Relaxed structures from a DFT study of Sn on Ga's site at the intrinsic stacking fault on (111) in GaAs (F-43m)

They can include metastable forms, forms that only their symmetry keeps from distorting, and reference structures, such as a clean host or a free molecule. Many lattices were held, and may come from another functional. Learned potentials proposed many of the starting structures, and made any amorphous part.

A periodic cell with the fault and a point defect at one site (96 As, 95 Ga and 1 Sn atoms, charge +1), relaxed in r2SCAN:
192
Lattice="12.0318 -6.9465 0 0 13.8931 0 0 0 26.2312" pbc="T T T"
Ga 10.02 -3.417 0
Ga 4.061 -0.02 0
Ga 9.983 3.44 0
Ga 2.012 3.529 0
Ga 7.971 6.926 0
Ga 2.048 10.388 0
As 6.016 -3.473 2.444
As 10.019 -3.465 2.448
As 4.02 0.003 2.448
As 8.021 0 2.443
As 2.012 3.481 2.448
As 6.016 3.473 2.444
As 10.024 3.464 2.448
As 0 6.947 2.444
As 4.011 6.948 2.443
As 8.011 6.95 2.448
As 2.008 10.411 2.448
As -0.001 0.001 2.583
Ga 8.016 -4.627 3.272
Ga 2.05 -1.183 3.293
Ga 6.024 -1.161 3.272
Ga 10.026 -1.147 3.272
Ga 4.015 2.319 3.273
Ga 8.014 2.31 3.272
Ga 0 2.369 3.293
Ga 2.007 5.799 3.272
Ga 6.007 5.785 3.272
Ga 9.981 5.763 3.293
Ga 0 9.257 3.273
Ga 4.018 9.258 3.272
As 8.019 -4.629 5.721
As 2.011 -1.161 5.737
As 6.017 -1.158 5.722
As 10.026 -1.156 5.722
As 0 2.323 5.737
As 4.012 2.317 5.722
As 8.02 2.315 5.722
As 2.006 5.791 5.722
As 6.014 5.789 5.723
As 10.02 5.786 5.737
As 0 9.261 5.722
As 4.012 9.262 5.722
Ga 10.022 -5.785 6.543
Ga 4.019 -2.32 6.549
Ga 8.022 -2.314 6.542
Ga 2.01 1.161 6.543
Ga 6.016 1.157 6.542
Ga 10.025 1.159 6.542
Ga 0 4.642 6.549
Ga 4.01 4.632 6.542
Ga 8.012 4.627 6.549
Ga 2.006 8.106 6.542
Ga 6.016 8.104 6.542
Ga 0 11.573 6.543
As 10.026 -5.788 8.992
As 4.013 -2.317 8.996
As 8.021 -2.315 8.992
As 2.006 1.159 8.992
As 6.016 1.158 8.992
As 10.026 1.158 8.992
As 0 4.635 8.996
As 4.01 4.632 8.992
As 8.018 4.63 8.996
As 2.006 8.105 8.992
As 6.016 8.105 8.992
As 0 11.578 8.992
Ga 6.018 -3.474 9.817
Ga 10.027 -3.472 9.814
Ga 0 0.001 9.813
Ga 4.012 0.001 9.814
Ga 8.021 0.001 9.814
Ga 2.006 3.475 9.814
Ga 6.014 3.473 9.817
Ga 10.026 3.473 9.814
Ga 0 6.95 9.817
Ga 4.011 6.947 9.814
Ga 8.021 6.947 9.814
Ga 2.006 10.42 9.814
As 6.017 -3.473 12.281
As 10.026 -3.473 12.278
As 0 0 12.277
As 4.01 0 12.278
As 8.021 0 12.278
As 2.005 3.474 12.278
As 6.015 3.473 12.28
As 10.026 3.473 12.278
As 0 6.948 12.28
As 4.011 6.947 12.278
As 8.021 6.947 12.278
As 2.005 10.42 12.278
Ga 10.026 -5.789 13.1
Ga 4.01 -2.315 13.1
Ga 8.021 -2.315 13.101
Ga 2.004 1.158 13.1
Ga 6.015 1.157 13.101
Ga 10.025 1.158 13.101
Ga 0 4.631 13.099
Ga 4.01 4.632 13.101
Ga 8.021 4.631 13.099
Ga 2.005 8.105 13.101
Ga 6.015 8.104 13.101
Ga -0.001 11.578 13.1
As 10.026 -5.788 15.567
As 4.01 -2.314 15.566
As 8.021 -2.314 15.568
As 2.005 1.159 15.566
As 6.017 1.159 15.567
As 10.026 1.158 15.567
As 0 4.631 15.566
As 4.011 4.632 15.567
As 8.022 4.632 15.566
As 2.006 8.105 15.567
As 6.015 8.105 15.568
As 0 11.578 15.567
Ga 6.015 -3.472 16.381
Ga 10.027 -3.472 16.381
Ga 0 0.001 16.38
Ga 4.011 0.001 16.38
Ga 8.022 0.001 16.383
Ga 2.006 3.475 16.38
Ga 6.018 3.475 16.38
Ga 10.027 3.474 16.38
Ga 0 6.946 16.38
Ga 4.011 6.948 16.383
Ga 8.021 6.948 16.381
Ga 2.006 10.42 16.381
As 6.012 -3.47 18.837
As 10.025 -3.471 18.837
As -0.001 0.001 18.838
As 4.012 0.001 18.837
As 8.021 0 18.839
As 2.006 3.475 18.837
As 6.019 3.476 18.836
As 10.026 3.472 18.837
As 0 6.943 18.836
As 4.011 6.947 18.84
As 8.019 6.948 18.837
As 2.005 10.419 18.837
Ga 8.017 -4.628 19.642
Ga 2.007 -1.158 19.642
Ga 0 2.318 19.642
Ga 4.015 2.319 19.641
Ga 10.025 5.789 19.642
Ga 0 9.258 19.641
Ga 6.016 -1.156 19.651
Ga 10.026 -1.157 19.651
Ga 8.021 2.316 19.651
Ga 2.006 5.79 19.651
Ga 6.016 5.79 19.651
Ga 4.011 9.262 19.651
As 8.007 -4.623 22.102
As 2.013 -1.161 22.105
As 6.016 -1.157 22.111
As 10.026 -1.157 22.111
As 0 2.326 22.106
As 4.024 2.323 22.101
As 8.021 2.314 22.111
As 2.007 5.79 22.111
As 6.015 5.79 22.111
As 10.018 5.784 22.106
As 0 9.247 22.101
As 4.011 9.262 22.111
Ga 10.018 -5.783 22.874
Ga 4.018 -2.319 22.927
Ga 8.022 -2.311 22.928
Ga 2.014 1.164 22.873
Ga 6.019 1.155 22.928
Ga 10.023 1.157 22.928
Ga 0.001 4.642 22.927
Ga 4.01 4.635 22.928
Ga 8.013 4.626 22.927
Ga 2.01 8.104 22.928
Ga 6.013 8.102 22.928
Ga 0 11.568 22.873
As 9.91 -5.721 25.345
As 2.12 1.226 25.344
As 12.03 4.498 25.344
As 4.018 -2.319 25.387
As 8.009 -2.306 25.388
As 10.024 1.143 25.388
As 6.029 1.163 25.388
As 0 4.642 25.387
As 4.022 4.641 25.388
As 8.013 4.627 25.387
As 2.008 8.091 25.388
As 6.002 8.11 25.388
Ga 6.02 -3.475 26.224
Sn -0.001 0.001 26.215
Ga 8.021 0.001 26.221
Ga 6.012 3.471 26.224
Ga 4.011 6.947 26.221
Ga 0.001 6.953 26.224
